Relaxed structures: Fm-3m Al(111) on Pmc21 AlGaN2(100) [wurtzite (11-20)]

4 cells of Al(111) on 1 of AlGaN2(100), with [1-21] along [001]; the film is strained by +4.4% and −3.4% in the plane and +0.0% along its normal. The learned potential PET-MAD placed the film on the substrate, for up to three pairs of terminations. DFT then relaxed up to 6 Å on each side of the interface, with the rest of the substrate held and the rest of the film rigid, and the same atoms of each slab alone.

The interface (36 Al, 12 Ga and 24 N atoms), relaxed in r2SCAN+rVV10:
72
Lattice="5.0877 0 0 0 5.4351 0 0 0 44.8" pbc="T T F"
N 3.234 1.844 6.938
N 0.689 3.591 6.938
Al 4.994 1.993 7.15
Al 2.449 3.441 7.153
N 0.597 0.937 8.506
Ga 2.554 0.9 8.454
Ga 0.01 4.534 8.456
N 3.14 4.497 8.508
Al 0.003 1.819 10.097
N 3.195 1.841 10.072
N 0.65 3.593 10.072
Al 2.546 3.615 10.098
N 0.588 0.94 11.65
Ga 2.547 0.913 11.646
Ga 0.003 4.521 11.646
N 3.132 4.494 11.65
Al 0 1.816 13.215
N 3.199 1.854 13.215
N 0.655 3.581 13.215
Al 2.544 3.619 13.215
N 0.58 0.944 14.786
Ga 2.542 0.915 14.786
N 3.124 4.491 14.786
Ga 5.086 4.52 14.786
Al 0 1.816 16.356
N 3.199 1.854 16.356
N 0.655 3.581 16.356
Al 2.544 3.619 16.356
N 0.58 0.944 17.927
Ga 2.542 0.915 17.927
N 3.124 4.491 17.927
Ga 5.086 4.52 17.927
Al 5.085 1.814 19.5
N 3.194 1.853 19.496
N 0.65 3.582 19.496
Al 2.541 3.621 19.5
N 0.578 0.932 21.066
Ga 2.533 0.919 21.064
N 3.122 4.503 21.066
Ga 5.077 4.516 21.064
N 3.204 1.889 22.614
N 0.661 3.546 22.614
Al 5.084 1.792 22.651
Al 2.54 3.643 22.651
N 0.593 0.872 24.16
Ga 2.544 0.989 24.168
Ga 0 4.446 24.168
N 3.136 4.563 24.16
Al 0.462 0.87 26.074
Al 3.007 4.565 26.074
Al 3.03 1.942 26.517
Al 0.487 3.494 26.517
Al 3.993 0.621 28.595
Al 1.449 4.815 28.594
Al 1.371 2.045 28.672
Al 3.915 3.392 28.672
Al 2.263 0.68 30.903
Al 4.807 2.039 30.903
Al 2.263 3.398 30.903
Al 4.807 4.757 30.903
Al 0.567 0.68 33.199
Al 3.111 2.039 33.199
Al 0.567 3.398 33.199
Al 3.111 4.757 33.199
Al 4.007 0.675 35.485
Al 1.463 2.034 35.485
Al 4.007 3.393 35.485
Al 1.463 4.751 35.485
Al 2.332 0.668 37.8
Al 4.876 2.026 37.8
Al 2.332 3.385 37.8
Al 4.876 4.744 37.8

The slab of Pmc21 AlGaN2(100) [wurtzite (11-20)] alone (12 Al, 12 Ga and 24 N atoms), relaxed in r2SCAN+rVV10:
48
Lattice="5.0877 0 0 0 5.4351 0 0 0 30.72" pbc="T T F"
N 3.234 1.844 6.738
N 0.689 3.591 6.738
Al 4.994 1.993 6.949
Al 2.449 3.441 6.953
N 0.597 0.937 8.306
Ga 2.554 0.9 8.254
Ga 0.01 4.534 8.255
N 3.14 4.497 8.308
Al 0.003 1.819 9.896
N 3.195 1.841 9.872
N 0.65 3.593 9.872
Al 2.546 3.615 9.897
N 0.588 0.94 11.449
Ga 2.547 0.913 11.446
Ga 0.003 4.521 11.446
N 3.132 4.494 11.45
Al 0 1.816 13.015
N 3.199 1.854 13.015
N 0.655 3.581 13.015
Al 2.544 3.619 13.015
N 0.58 0.944 14.585
Ga 2.542 0.915 14.585
N 3.124 4.491 14.585
Ga 5.086 4.52 14.585
Al 0 1.816 16.156
N 3.199 1.854 16.156
N 0.655 3.581 16.156
Al 2.544 3.619 16.156
N 0.58 0.944 17.727
Ga 2.542 0.915 17.727
N 3.124 4.491 17.727
Ga 5.086 4.52 17.727
Al 5.087 1.817 19.299
N 3.196 1.85 19.296
N 0.652 3.585 19.296
Al 2.543 3.618 19.3
Ga 2.538 0.908 20.855
N 0.578 0.952 20.867
N 3.122 4.484 20.867
Ga 5.082 4.527 20.855
N 3.206 1.852 22.448
N 0.662 3.584 22.448
Al 0.004 1.831 22.477
Al 2.548 3.605 22.477
Ga 2.429 0.751 23.814
Ga 4.973 4.685 23.815
N 0.615 0.939 23.981
N 3.159 4.497 23.98

The strained slab of Fm-3m Al(111) alone (24 Al atoms), relaxed in r2SCAN+rVV10:
24
Lattice="5.0877 0 0 0 5.4351 0 0 0 25.6" pbc="T T F"
Al 0.5 0.686 7.096
Al 3.044 2.044 7.096
Al 0.5 3.403 7.096
Al 3.044 4.762 7.096
Al 3.907 0.686 9.413
Al 1.363 2.045 9.413
Al 3.907 3.403 9.413
Al 1.363 4.762 9.413
Al 2.244 0.685 11.65
Al 4.788 2.044 11.65
Al 2.244 3.403 11.65
Al 4.788 4.762 11.65
Al 0.548 0.685 13.946
Al 3.092 2.044 13.946
Al 0.548 3.403 13.946
Al 3.092 4.762 13.946
Al 3.988 0.68 16.232
Al 1.444 2.039 16.232
Al 3.988 3.398 16.232
Al 1.444 4.756 16.232
Al 2.314 0.673 18.546
Al 4.858 2.032 18.546
Al 2.314 3.39 18.546
Al 4.858 4.749 18.546

The interface (36 Al, 12 Ga and 24 N atoms), relaxed in r2SCAN+rVV10:
72
Lattice="5.0877 0 0 0 5.4351 0 0 0 44.8" pbc="T T F"
N 0.616 0.947 6.952
N 3.158 4.485 6.952
Ga 2.424 0.736 7.132
Ga 4.968 4.695 7.132
Al 0.004 1.836 8.46
N 3.204 1.845 8.485
N 0.656 3.588 8.486
Al 2.545 3.597 8.459
Ga 2.541 0.906 10.085
N 0.579 0.953 10.062
N 3.122 4.481 10.061
Ga 5.083 4.528 10.086
N 3.194 1.85 11.635
Al 5.086 1.818 11.636
N 0.649 3.585 11.635
Al 2.541 3.617 11.636
N 0.58 0.944 13.204
Ga 2.542 0.915 13.204
N 3.124 4.491 13.204
Ga 5.086 4.52 13.204
Al 0 1.816 14.775
N 3.199 1.854 14.775
N 0.655 3.581 14.775
Al 2.544 3.619 14.775
N 0.58 0.944 16.346
Ga 2.542 0.915 16.346
N 3.124 4.491 16.346
Ga 5.086 4.52 16.346
Al 0 1.816 17.916
N 3.199 1.854 17.916
N 0.655 3.581 17.916
Al 2.544 3.619 17.916
N 0.584 0.937 19.48
Ga 2.543 0.918 19.491
N 3.128 4.498 19.48
Ga 5.087 4.517 19.491
Al 5.087 1.812 21.045
Al 2.542 3.624 21.045
N 3.196 1.857 21.062
N 0.652 3.579 21.062
N 0.594 0.908 22.597
N 3.137 4.528 22.597
Ga 2.541 0.931 22.655
Ga 5.085 4.505 22.655
Al 5.08 1.799 24.113
Al 2.536 3.637 24.113
N 3.224 1.91 24.168
N 0.68 3.526 24.168
Al 3.076 1.867 26.114
Al 0.532 3.57 26.113
Al 0.545 0.775 26.518
Al 3.088 4.662 26.519
Al 1.483 2.089 28.628
Al 4.027 3.349 28.629
Al 3.957 0.679 28.687
Al 1.413 4.759 28.687
Al 2.306 0.681 30.921
Al 4.85 2.04 30.921
Al 2.306 3.399 30.921
Al 4.85 4.758 30.921
Al 0.61 0.681 33.217
Al 3.154 2.04 33.217
Al 0.61 3.399 33.217
Al 3.154 4.758 33.217
Al 4.05 0.676 35.503
Al 1.506 2.035 35.503
Al 4.05 3.394 35.503
Al 1.506 4.752 35.503
Al 2.376 0.669 37.818
Al 4.92 2.027 37.818
Al 2.376 3.386 37.818
Al 4.92 4.745 37.818

The slab of Pmc21 AlGaN2(100) [wurtzite (11-20)] alone (12 Al, 12 Ga and 24 N atoms), relaxed in r2SCAN+rVV10:
48
Lattice="5.0877 0 0 0 5.4351 0 0 0 30.72" pbc="T T F"
N 0.616 0.947 6.739
N 3.158 4.485 6.739
Ga 2.424 0.736 6.919
Ga 4.968 4.695 6.919
Al 0.004 1.836 8.247
Al 2.545 3.597 8.246
N 3.204 1.845 8.272
N 0.656 3.588 8.273
N 0.579 0.953 9.849
N 3.122 4.481 9.848
Ga 2.541 0.906 9.872
Ga 5.083 4.528 9.873
N 3.194 1.85 11.422
Al 5.086 1.818 11.423
N 0.649 3.585 11.422
Al 2.541 3.617 11.423
N 0.58 0.944 12.991
Ga 2.542 0.915 12.991
N 3.124 4.491 12.991
Ga 5.086 4.52 12.991
Al 0 1.816 14.562
N 3.199 1.854 14.562
N 0.655 3.581 14.562
Al 2.544 3.619 14.562
N 0.58 0.944 16.133
Ga 2.542 0.915 16.133
N 3.124 4.491 16.133
Ga 5.086 4.52 16.133
Al 0 1.816 17.703
N 3.199 1.854 17.703
N 0.655 3.581 17.703
Al 2.544 3.619 17.703
N 0.587 0.939 19.269
Ga 2.546 0.916 19.277
Ga 0.001 4.519 19.277
N 3.131 4.496 19.269
Al 0.004 1.82 20.826
N 3.198 1.843 20.849
N 0.653 3.593 20.849
Al 2.547 3.615 20.827
N 0.597 0.942 22.415
N 3.142 4.493 22.414
Ga 2.556 0.9 22.468
Ga 0.012 4.536 22.468
Al 4.992 1.994 23.78
Al 2.448 3.442 23.78
N 3.229 1.84 23.992
N 0.685 3.595 23.993
